Relaxed surfaces of Cs5Se12Y6Cu (P-62m)

Miller indices refer to the conventional cell with roughly a = 7.2 Å, c = 33.5 Å. A slab's termination, or an adsorbate's site, needn't be the most stable one. Unless it was free, the lattice is the bulk crystal's, which may come from another functional.

A (0001) slab (10 Cs, 2 Cu, 24 Se and 12 Y atoms), relaxed in r2SCAN+rVV10 with the first 36 atoms held:
48
Lattice="7.2358 0 0 -3.6179 6.2664 0 0 0 50.0395" pbc="T T F"
Se 0 0 13.739
Se 3.618 2.089 13.739
Se 0 4.178 13.739
Cs 4.824 0 16.341
Cs 1.206 2.089 16.341
Cs -2.412 4.178 16.341
Se 0 0 18.943
Se 3.618 2.089 18.942
Se 0 4.178 18.942
Y 2.412 0 20.513
Y -1.206 2.089 20.513
Y 2.412 4.178 20.513
Se 4.839 0 22.082
Se 1.198 2.076 22.082
Se -2.419 4.191 22.082
Cs 3.618 2.089 24.491
Cs 0 4.178 24.491
Cu 0 0 27.119
Se 4.874 0 27.395
Se 1.181 2.046 27.395
Se -2.437 4.221 27.395
Y 2.449 0 28.998
Y -1.225 2.121 28.998
Y 2.393 4.145 28.998
Se 0 0 30.562
Se 3.618 2.089 30.575
Se 0 4.178 30.575
Cs 4.837 0 33.17
Cs 1.199 2.077 33.17
Cs -2.419 4.189 33.17
Se 0 0 35.779
Se 3.618 2.089 35.765
Se 0 4.178 35.765
Y 2.449 0 37.343
Y -1.225 2.121 37.343
Y 2.393 4.145 37.343
Cs 3.618 2.089 8.234
Se 1.194 2.088 10.601
Se -2.406 4.188 10.601
Se 1.212 6.256 10.601
Y -1.204 2.088 12.131
Y 2.412 4.18 12.131
Y -1.208 6.265 12.131
Se 4.865 0.017 38.999
Se 1.2 2.045 38.999
Se 4.789 4.205 38.999
Cu 0 0 39.148
Cs 0 4.178 41.407

A (10-12) slab (20 Cs, 4 Cu, 48 Se and 24 Y atoms), relaxed in r2SCAN+rVV10 with the first 42 atoms held:
96
Lattice="7.2358 0 0 0 35.917 0 0 0 30.1172" pbc="T T F"
Y 6.03 6.76 12.624
Y 2.393 24.707 12.654
Se 0 13.837 13.03
Cs 3.618 19.766 13.009
Se 3.618 31.802 13.033
Cs 0 2.303 13.193
Se 3.618 8.232 13.172
Se 0 26.197 13.174
Y 2.412 15.309 13.578
Y 6.067 33.268 13.578
Se 4.816 4.556 14.046
Cs 1.206 10.67 14.08
Se 4.839 16.78 14.126
Se 1.181 22.472 14.063
Cs 4.817 28.632 14.069
Se 1.256 34.77 14.138
Cu 3.618 35.028 14.234
Y 2.412 6.031 14.582
Y 6.011 24 14.551
Se 3.618 13.108 14.988
Se 0 31.06 14.985
Se 0 7.503 15.13
Se 3.618 25.468 15.132
Y 6.03 14.58 15.536
Y 2.393 32.528 15.566
Cu 0 21.5 15.883
Se 1.221 3.831 15.991
Cs 4.824 9.941 16.038
Se 4.874 21.758 15.98
Cs 1.199 27.896 16.048
Se 1.198 16.055 16.071
Se 4.799 34.056 16.055
Y 6.03 5.302 16.539
Y 2.449 23.26 16.539
Se 0 12.379 16.945
Cs 3.618 18.308 16.924
Se 3.618 30.331 16.943
Cs 0 0.845 17.108
Se 3.618 6.774 17.087
Se 0 24.726 17.085
Y 2.412 13.851 17.493
Y 6.011 31.821 17.463
Se 4.638 24.672 8.24
Se 0.075 15.654 9.026
Y 2.364 26.006 9.018
Se 0.133 27.561 9.119
Cs 5.064 30.227 9.623
Cs 0.967 12.398 9.732
Y 2.368 16.614 10.035
Se 4.718 6.28 10.102
Se 4.536 18.239 10.098
Cu 3.646 23.575 10.062
Cs 7.203 20.365 10.2
Se 1.224 23.828 10.203
Y 6.048 25.482 10.551
Y 2.386 7.349 10.942
Cs 3.808 3.153 10.972
Se 0.081 32.653 11.029
Se 0.222 9.013 11.121
Se 3.624 14.453 11.086
Se 3.656 26.991 11.237
Y 5.997 16.098 11.487
Y 2.36 33.864 11.845
Cs 4.867 11.363 12.001
Cs 1.163 29.399 11.976
Se 1.17 5.208 12.069
Se 4.831 23.211 12.064
Se 4.642 35.444 12.157
Se 1.099 17.563 12.273
Se 4.717 3.048 17.844
Se 4.788 15.403 18.048
Se 1.024 21.084 17.96
Cs 1.249 9.248 18.116
Cs 4.781 27.129 18.142
Se 1.213 33.317 18.053
Y 5.978 22.664 18.272
Y 2.379 4.513 18.631
Se 0.038 29.537 18.88
Se 0.006 6.158 19.032
Se 3.839 11.598 18.996
Cs 0.19 17.458 19.146
Se 3.699 23.875 19.089
Y 6.004 13.262 19.175
Y 2.43 31.046 19.567
Cs 3.585 0.246 19.917
Se 4.842 32.7 19.914
Se 0.918 2.372 20.02
Se 1.1 14.331 20.015
Y 5.986 3.997 20.082
Cu 0.028 32.953 20.055
Cs 4.585 8.214 20.385
Cs 1.446 26.301 20.494
Se 3.751 28.968 20.998
Se 3.692 4.957 21.091
Y 5.982 30.522 21.099
Se 1.02 31.856 21.877

A (11-20) slab (30 Cs, 6 Cu, 72 Se and 36 Y atoms), relaxed in r2SCAN+rVV10 with the first 48 atoms held:
144
Lattice="12.5328 0 0 0 33.6595 0 0 0 28.4528" pbc="T T F"
Cs 0 0 13.027
Cs 4.189 0 13.007
Cs 8.344 0 13.007
Se 4.221 5.776 12.989
Se 8.312 5.776 12.989
Se 0 11.088 13.029
Se 4.191 11.088 13.006
Se 8.342 11.088 13.006
Cs 0 16.83 13.014
Cs 4.178 16.83 13.014
Cs 8.355 16.83 13.014
Se 0 22.572 13.029
Se 4.191 22.572 13.006
Se 8.342 22.572 13.006
Se 4.221 27.884 12.989
Se 8.312 27.884 12.989
Se 0 5.776 13.064
Se 0 27.884 13.064
Y 2.121 4.173 14.201
Y 10.412 4.173 14.201
Y 2.089 12.657 14.22
Y 6.266 12.657 14.22
Y 10.444 12.657 14.22
Y 2.089 21.002 14.22
Y 6.266 21.002 14.22
Y 10.444 21.002 14.22
Y 2.121 29.487 14.201
Y 10.412 29.487 14.201
Y 6.266 4.173 14.257
Y 6.266 29.487 14.257
Se 0 2.609 15.426
Se 4.178 2.595 15.426
Se 8.355 2.595 15.426
Cu 0 6.051 15.426
Cs 4.178 8.679 15.426
Cs 8.355 8.679 15.426
Se 0 14.228 15.426
Se 4.178 14.229 15.426
Se 8.355 14.229 15.426
Se 0 19.432 15.426
Se 4.178 19.431 15.426
Se 8.355 19.431 15.426
Cs 4.178 24.98 15.426
Cs 8.355 24.98 15.426
Cu 0 27.608 15.426
Se 0 31.051 15.426
Se 4.178 31.065 15.426
Se 8.355 31.065 15.426
Cs 4.005 8.768 8.035
Cs 8.528 8.768 8.035
Cs 4.005 24.891 8.035
Cs 8.528 24.891 8.035
Se 6.266 11.198 9.283
Se 2.088 11.266 9.34
Se 10.445 11.266 9.34
Se 2.088 22.393 9.34
Se 10.445 22.393 9.34
Se 6.266 22.461 9.283
Se 2.092 5.552 9.383
Se 10.441 5.552 9.383
Se 2.092 28.108 9.383
Se 10.441 28.108 9.383
Se 6.266 5.674 9.474
Se 6.266 27.985 9.474
Y 0 4.346 10.668
Y 4.107 4.277 10.665
Y 8.426 4.277 10.665
Y 0 12.548 10.704
Y 4.195 12.521 10.682
Y 8.338 12.521 10.682
Y 0 21.112 10.704
Y 4.195 21.138 10.682
Y 8.338 21.138 10.682
Y 0 29.313 10.668
Y 4.107 29.383 10.665
Y 8.426 29.383 10.665
Cs 2.093 8.62 11.636
Cs 10.44 8.62 11.636
Cs 2.093 25.039 11.636
Cs 10.44 25.039 11.636
Cu 6.266 6.081 11.787
Se 2.103 14.197 11.798
Se 6.266 14.187 11.791
Se 10.43 14.197 11.798
Se 2.103 19.462 11.798
Se 6.266 19.472 11.791
Se 10.43 19.462 11.798
Cu 6.266 27.578 11.787
Se 2.07 2.617 11.875
Se 6.266 2.631 11.904
Se 10.462 2.617 11.875
Se 2.07 31.042 11.875
Se 6.266 31.029 11.904
Se 10.462 31.042 11.875
Cs 2.055 0 16.591
Cs 10.477 0 16.591
Se 2.005 5.716 16.715
Se 10.528 5.716 16.715
Se 2.103 11.169 16.738
Se 10.43 11.169 16.738
Cs 2.083 16.83 16.681
Cs 6.266 16.83 16.687
Cs 10.45 16.83 16.681
Se 2.103 22.49 16.738
Se 10.43 22.49 16.738
Se 2.005 27.944 16.715
Se 10.528 27.944 16.715
Cs 6.266 0 16.807
Se 6.266 11.157 16.753
Se 6.266 22.503 16.753
Se 6.266 5.793 16.943
Se 6.266 27.867 16.943
Y 3.971 3.982 17.721
Y 8.562 3.982 17.721
Y 3.971 29.677 17.721
Y 8.562 29.677 17.721
Y 0 3.936 17.792
Y 0 12.827 17.764
Y 4.158 12.864 17.783
Y 8.374 12.864 17.783
Y 0 20.833 17.764
Y 4.158 20.795 17.783
Y 8.374 20.795 17.783
Y 0 29.723 17.792
Se 2.074 2.543 19.129
Se 10.459 2.543 19.129
Cu 6.266 4.969 19.073
Se 2.078 14.205 19.15
Se 10.455 14.205 19.15
Se 2.078 19.454 19.15
Se 10.455 19.454 19.15
Cu 6.266 28.69 19.073
Se 2.074 31.116 19.129
Se 10.459 31.116 19.129
Se 6.266 14.196 19.153
Se 6.266 19.463 19.153
Se 6.266 2.721 19.38
Se 6.266 30.939 19.38
Cs 0 16.83 20.446
Cs 4.176 16.83 20.442
Cs 8.357 16.83 20.442
Cs 0 0 20.548
Cs 4.129 0 20.62
Cs 8.404 0 20.62

A (10-10) slab (20 Cs, 4 Cu, 48 Se and 24 Y atoms), relaxed in r2SCAN+rVV10:
96
Lattice="7.2358 0 0 0 33.6595 0 0 0 26.8886" pbc="T T F"
Cs 5.112 0 7.686
Cs 5.027 16.83 7.71
Cs 6.901 8.835 7.979
Se 4.583 11.28 8.039
Se 4.583 22.379 8.039
Cs 6.901 24.824 7.979
Se 0.184 2.744 8.085
Se 0.154 14.113 8.062
Se 0.154 19.547 8.062
Se 0.184 30.916 8.085
Se 4.674 5.742 8.284
Se 4.674 27.917 8.284
Y 2.426 4.176 8.614
Y 2.426 29.483 8.614
Y 2.371 12.675 8.677
Y 2.371 20.985 8.677
Cs 1.212 0 10.111
Y 5.981 12.68 10.109
Cs 1.116 16.83 10.129
Y 5.981 20.979 10.109
Y 6.109 4.169 10.169
Y 6.109 29.49 10.169
Se 3.733 2.499 10.333
Se 3.733 31.161 10.333
Cu 3.682 6.149 10.381
Se 1.109 11.011 10.406
Se 3.644 14.349 10.395
Se 3.644 19.311 10.395
Se 1.109 22.648 10.406
Cu 3.682 27.511 10.381
Se 1.275 5.839 10.452
Se 1.275 27.82 10.452
Se 0.074 2.595 12.344
Se 4.768 11.125 12.312
Se 7.206 14.212 12.324
Se 7.206 19.448 12.324
Se 4.768 22.535 12.312
Se 0.074 31.064 12.344
Se 4.875 5.744 12.371
Se 4.875 27.916 12.371
Cs 4.919 0 12.463
Y 2.465 4.146 12.525
Cs 7.147 8.642 12.517
Y 2.37 12.671 12.535
Cs 4.851 16.83 12.522
Y 2.37 20.989 12.535
Cs 7.147 25.017 12.517
Y 2.465 29.513 12.525
Cs 1.301 0 14.426
Y 6.083 4.146 14.363
Cs 3.529 8.642 14.372
Y 5.988 12.671 14.353
Cs 1.233 16.83 14.367
Y 5.988 20.989 14.353
Cs 3.529 25.017 14.372
Y 6.083 29.513 14.363
Se 3.691 2.595 14.545
Se 1.257 5.744 14.518
Se 1.257 27.916 14.518
Se 3.691 31.064 14.545
Se 1.151 11.125 14.576
Se 3.588 14.212 14.564
Se 3.588 19.448 14.564
Se 1.151 22.535 14.576
Se 4.893 5.839 16.436
Se 4.893 27.82 16.436
Cu 0.064 6.149 16.507
Se 4.727 11.011 16.483
Se 0.026 14.349 16.494
Se 0.026 19.311 16.494
Se 4.727 22.648 16.483
Cu 0.064 27.511 16.507
Se 0.115 2.499 16.556
Se 0.115 31.161 16.556
Y 2.491 4.169 16.719
Y 2.491 29.49 16.719
Cs 4.83 0 16.778
Y 2.364 12.68 16.78
Cs 4.734 16.83 16.76
Y 2.364 20.979 16.78
Y 5.989 12.675 18.212
Y 5.989 20.985 18.212
Y 6.044 4.176 18.275
Y 6.044 29.483 18.275
Se 1.056 5.742 18.605
Se 1.056 27.917 18.605
Se 3.802 2.744 18.803
Se 0.965 11.28 18.849
Se 3.772 14.113 18.827
Se 3.772 19.547 18.827
Se 0.965 22.379 18.849
Se 3.802 30.916 18.803
Cs 3.283 8.835 18.91
Cs 3.283 24.824 18.91
Cs 1.494 0 19.203
Cs 1.409 16.83 19.179

A (11-21) slab (30 Cs, 6 Cu, 72 Se and 36 Y atoms), relaxed in r2SCAN+rVV10 with the first 60 atoms held:
144
Lattice="12.5328 0 0 6.2664 33.8534 0 0 0 29.5381" pbc="T T F"
Se 6.266 12.986 12.676
Se 10.444 12.987 12.676
Se 14.622 12.987 12.676
Se 4.221 4.456 12.947
Se 8.312 4.456 12.947
Se 12.533 4.448 13.022
Y 8.387 28.289 13.089
Y 12.533 28.283 13.145
Y 16.678 28.289 13.089
Se 6.266 18.16 13.232
Se 10.444 18.16 13.232
Se 14.622 18.16 13.232
Se 4.191 9.736 13.532
Se 8.342 9.736 13.532
Se 12.533 9.734 13.555
Cs 10.444 23.677 13.825
Cs 14.622 23.677 13.825
Y 2.121 2.733 13.981
Y 6.266 2.727 14.037
Y 10.412 2.733 13.981
Cu 6.266 26.29 14.106
Cs 4.178 15.445 14.153
Cs 8.355 15.445 14.153
Cs 12.533 15.445 14.154
Se 6.266 29.713 14.474
Se 10.444 29.727 14.476
Se 14.622 29.727 14.476
Se 4.191 21.154 14.76
Se 8.342 21.154 14.76
Se 12.533 21.152 14.782
Y 2.089 11.167 14.907
Y 6.266 11.167 14.906
Y 10.444 11.167 14.907
Se 4.178 1.033 15.03
Se 8.355 1.033 15.03
Se 12.533 1.047 15.032
Se 8.312 26.438 15.31
Se 16.754 26.438 15.31
Cu 12.533 4.47 15.4
Se 12.533 26.43 15.384
Cs 4.178 7.083 15.681
Cs 8.355 7.083 15.681
Y 6.266 19.464 15.798
Y 10.444 19.464 15.799
Y 14.621 19.464 15.799
Cs 8.344 32.179 15.946
Cs 16.722 32.179 15.946
Cs 12.533 32.177 15.965
Se 4.178 12.6 16.274
Se 8.355 12.6 16.274
Se 12.533 12.6 16.274
Se 2.046 4.07 16.545
Se 10.487 4.07 16.545
Se 6.266 4.062 16.619
Y 6.266 27.896 16.742
Y 10.412 27.902 16.687
Y 14.654 27.902 16.687
Se 4.178 17.773 16.83
Se 8.355 17.773 16.83
Se 12.533 17.774 16.83
Se 12.533 27.271 8.288
Cs 4.02 7.957 8.373
Cs 8.513 7.957 8.373
Se 2.099 4.698 9.312
Se 10.434 4.698 9.312
Se 6.266 4.816 9.45
Se 6.266 10.305 9.847
Y 10.577 28.563 9.814
Y 14.488 28.563 9.814
Se 2.094 10.331 9.92
Se 10.439 10.331 9.92
Cs 8.409 23.82 10.079
Cs 16.656 23.82 10.079
Y 4.104 3.273 10.456
Y 8.429 3.273 10.456
Y 12.533 3.361 10.463
Cu 12.533 26.469 10.53
Se 8.492 29.912 10.763
Se 16.573 29.912 10.763
Se 6.266 21.251 10.95
Se 12.533 30.115 10.954
Se 10.444 21.376 11.149
Se 14.621 21.376 11.149
Se 2.051 1.501 11.447
Se 10.481 1.501 11.447
Y 4.194 11.437 11.39
Y 8.339 11.437 11.39
Y 12.533 11.446 11.407
Se 6.266 1.485 11.465
Cs 6.266 32.424 11.743
Cu 6.266 4.912 11.797
Se 10.515 26.675 11.802
Se 14.551 26.675 11.802
Cs 2.091 7.424 11.915
Cs 10.442 7.424 11.915
Se 6.266 26.747 11.858
Cs 10.37 32.617 12.051
Cs 14.695 32.617 12.051
Y 4.183 19.923 12.312
Y 8.35 19.923 12.312
Y 12.533 19.934 12.321
Se 2.102 9.421 17.248
Se 10.431 9.421 17.248
Se 6.266 9.407 17.264
Y 3.96 2.21 17.425
Y 8.573 2.21 17.425
Y 12.533 2.184 17.491
Cs 8.486 23.205 17.611
Cs 16.58 23.205 17.611
Cu 12.533 25.676 17.601
Cs 6.266 15.04 17.8
Cs 10.449 15.038 17.794
Cs 14.616 15.038 17.794
Se 8.345 29.306 18.085
Se 16.721 29.306 18.085
Se 12.533 29.405 18.25
Y 12.533 10.953 18.447
Y 4.158 10.988 18.469
Y 8.375 10.988 18.469
Se 10.45 20.615 18.491
Se 14.615 20.615 18.491
Se 6.266 20.659 18.509
Se 2.055 0.691 18.698
Se 10.477 0.691 18.698
Cu 6.266 3.211 18.736
Se 10.51 25.986 18.831
Se 14.556 25.986 18.831
Se 6.266 0.957 19.007
Y 4.16 18.832 19.335
Y 8.373 18.832 19.335
Y 12.533 18.851 19.329
Cs 6.266 31.613 19.688
Cs 10.343 31.85 19.767
Cs 14.722 31.85 19.767
Y 12.533 27.254 19.912
Se 6.266 12.162 19.976
Se 10.454 12.17 19.976
Se 14.611 12.17 19.976
Se 10.447 17.347 20.549
Se 14.618 17.347 20.549
Se 6.266 17.364 20.545
Cs 4.178 14.606 21.566
Cs 8.355 14.606 21.566
Cs 12.533 14.604 21.573

A (11-21) slab (50 Cs, 10 Cu, 120 Se and 60 Y atoms), relaxed in r2SCAN+rVV10 with the first 60 atoms held:
240
Lattice="12.5328 0 0 6.2664 33.8534 0 0 0 36.7324" pbc="T T F"
Se 4.178 12.6 16.274
Se 8.355 12.6 16.274
Se 12.533 12.6 16.274
Se 2.046 4.07 16.545
Se 10.487 4.07 16.545
Se 6.266 4.062 16.619
Y 6.266 27.896 16.742
Y 10.412 27.902 16.687
Y 14.654 27.902 16.687
Se 4.178 17.773 16.83
Se 8.355 17.773 16.83
Se 12.533 17.774 16.83
Se 2.076 9.35 17.13
Se 10.457 9.35 17.13
Se 6.266 9.347 17.152
Cs 8.355 23.291 17.423
Cs 16.71 23.291 17.423
Y 4.145 2.346 17.579
Y 8.387 2.346 17.579
Y 12.533 2.34 17.634
Cu 12.533 25.904 17.703
Cs 6.266 15.058 17.751
Cs 10.444 15.058 17.751
Cs 14.621 15.058 17.751
Se 8.355 29.34 18.073
Se 12.533 29.326 18.071
Se 16.71 29.34 18.073
Se 6.266 20.765 18.379
Se 10.457 20.768 18.357
Se 14.609 20.768 18.357
Y 4.178 10.781 18.504
Y 8.355 10.781 18.504
Y 12.533 10.781 18.504
Se 2.089 0.647 18.627
Se 10.444 0.647 18.627
Se 6.266 0.661 18.629
Se 10.487 26.052 18.907
Se 14.578 26.052 18.907
Cu 6.266 4.083 18.997
Se 6.266 26.044 18.982
Cs 2.089 6.696 19.278
Cs 10.444 6.696 19.278
Y 4.178 19.077 19.396
Y 8.355 19.077 19.396
Y 12.533 19.078 19.395
Cs 10.455 31.792 19.543
Cs 14.61 31.792 19.543
Cs 6.266 31.79 19.562
Se 6.266 12.213 19.871
Se 10.444 12.214 19.871
Se 14.622 12.214 19.871
Se 4.221 3.683 20.142
Se 8.312 3.683 20.142
Se 12.533 3.675 20.216
Y 8.387 27.516 20.284
Y 12.533 27.51 20.339
Y 16.678 27.516 20.284
Se 6.266 17.387 20.427
Se 10.444 17.387 20.427
Se 14.622 17.387 20.427
Cs 3.986 7.831 8.317
Cs 8.546 7.831 8.317
Se 12.533 27.285 8.324
Se 2.109 4.782 9.375
Se 10.424 4.782 9.375
Se 6.266 5.012 9.656
Se 6.266 10.052 9.897
Se 2.089 10.164 9.933
Se 10.444 10.164 9.933
Y 10.602 28.566 9.874
Y 14.463 28.566 9.874
Cs 8.448 23.906 9.985
Cs 16.617 23.906 9.985
Y 4.119 3.424 10.591
Y 8.413 3.424 10.591
Y 12.533 3.483 10.55
Cu 12.533 26.445 10.561
Se 8.437 29.863 10.73
Se 16.629 29.863 10.73
Se 6.266 21.435 11.007
Se 12.533 30.099 11.065
Se 10.449 21.526 11.197
Se 14.616 21.526 11.197
Se 6.266 1.539 11.39
Se 2.051 1.569 11.41
Se 10.482 1.569 11.41
Y 4.206 11.222 11.419
Y 8.326 11.222 11.419
Y 12.533 11.25 11.441
Cs 6.266 32.476 11.635
Se 10.514 26.649 11.828
Se 14.551 26.649 11.828
Se 6.266 26.514 11.932
Cu 6.266 5.041 12.008
Cs 2.125 7.353 12.026
Cs 10.408 7.353 12.026
Cs 10.35 32.653 12.02
Cs 14.715 32.653 12.02
Y 4.192 20.072 12.353
Y 8.341 20.072 12.353
Y 12.533 20.104 12.407
Se 6.266 12.845 12.574
Se 10.428 12.845 12.588
Se 14.637 12.845 12.588
Y 8.277 28.202 12.994
Y 16.789 28.202 12.994
Se 12.533 4.552 13.145
Se 4.231 4.507 13.173
Se 8.302 4.507 13.173
Se 6.266 18.266 13.171
Se 10.442 18.282 13.172
Se 14.623 18.282 13.172
Y 12.533 28.218 13.283
Se 4.196 9.629 13.651
Se 8.337 9.629 13.651
Se 12.533 9.608 13.666
Cs 4.175 15.461 13.793
Cs 8.357 15.461 13.793
Cs 12.533 15.464 13.781
Cs 10.393 23.739 13.896
Cs 14.672 23.739 13.896
Y 6.266 2.644 13.99
Y 2.098 2.694 13.963
Y 10.435 2.694 13.963
Cu 6.266 26.138 14.23
Se 6.266 29.69 14.408
Se 10.412 29.659 14.451
Se 14.653 29.659 14.451
Y 2.087 11.16 14.919
Y 6.266 11.165 14.931
Y 10.446 11.16 14.919
Se 4.209 21.184 14.853
Se 8.324 21.184 14.853
Se 12.533 21.229 14.932
Se 4.165 1.011 15.062
Se 8.368 1.011 15.062
Se 12.533 1.034 15.059
Se 8.323 26.43 15.401
Se 12.533 26.366 15.416
Se 16.743 26.43 15.401
Cu 12.533 4.505 15.484
Cs 4.172 7 15.778
Cs 8.361 7 15.778
Y 6.266 19.427 15.813
Y 10.444 19.442 15.813
Y 14.622 19.442 15.813
Cs 8.329 32.143 15.818
Cs 12.533 32.127 15.832
Cs 16.737 32.143 15.818
Se 4.185 8.943 20.777
Se 8.348 8.943 20.777
Se 12.533 8.958 20.785
Cs 10.422 22.965 21.036
Cs 14.644 22.965 21.036
Y 2.125 1.97 21.095
Y 10.407 1.97 21.095
Y 6.266 1.974 21.161
Cs 4.177 14.68 21.263
Cs 8.356 14.68 21.263
Cs 12.533 14.68 21.258
Cu 6.266 25.575 21.302
Se 6.266 29.015 21.577
Se 10.45 28.96 21.687
Se 14.615 28.96 21.687
Se 4.183 20.392 22.001
Se 8.349 20.392 22.001
Se 12.533 20.391 22.002
Se 4.2 0.214 22.135
Se 8.332 0.214 22.135
Se 12.533 0.225 22.1
Y 2.089 10.382 22.102
Y 6.266 10.373 22.079
Y 10.444 10.382 22.102
Cu 12.533 3.611 22.588
Se 8.241 25.723 22.616
Se 12.533 25.742 22.554
Se 16.824 25.723 22.616
Y 6.266 18.717 22.973
Y 10.449 18.71 22.99
Y 14.617 18.71 22.99
Cs 8.353 31.369 23.088
Cs 16.713 31.369 23.088
Cs 4.057 6.346 23.159
Cs 8.476 6.346 23.159
Cs 12.533 31.354 23.262
Se 4.189 11.918 23.383
Se 8.344 11.918 23.383
Se 12.533 11.923 23.385
Se 2.016 3.173 23.779
Se 10.517 3.173 23.779
Se 4.187 16.933 23.918
Se 8.346 16.933 23.918
Se 12.533 16.927 23.918
Y 10.331 27.166 23.932
Y 14.735 27.166 23.932
Y 6.266 27.475 23.859
Se 6.266 3.276 23.961
Se 2.081 8.749 24.501
Se 6.266 8.703 24.501
Se 10.451 8.749 24.501
Y 3.989 1.344 24.577
Y 8.544 1.344 24.577
Y 12.533 1.268 24.632
Cu 12.533 25.002 24.772
Cs 8.491 22.401 24.869
Cs 16.574 22.401 24.869
Cs 6.266 14.284 24.969
Cs 10.442 14.285 24.952
Cs 14.624 14.285 24.952
Se 8.34 28.681 25.292
Se 16.726 28.681 25.292
Se 12.533 28.645 25.436
Y 4.164 10.344 25.634
Y 8.368 10.344 25.634
Y 12.533 10.334 25.63
Se 6.266 19.836 25.694
Se 10.453 19.786 25.683
Se 14.613 19.786 25.683
Se 8.344 33.661 25.837
Se 16.722 33.661 25.837
Cu 6.266 2.277 26.008
Se 10.507 25.257 26.029
Se 14.559 25.257 26.029
Se 6.266 0.01 26.123
Y 4.164 17.988 26.452
Y 8.369 17.988 26.452
Y 12.533 17.998 26.451
Cs 6.266 30.926 27.033
Y 12.533 26.53 27.138
Cs 10.372 31.02 27.116
Cs 14.694 31.02 27.116
Se 6.266 11.472 27.164
Se 10.444 11.496 27.167
Se 14.622 11.496 27.167
Se 10.444 16.538 27.706
Se 14.622 16.538 27.706
Se 6.266 16.563 27.707
Cs 4.183 13.872 28.802
Cs 8.349 13.872 28.802
Cs 12.533 13.87 28.807
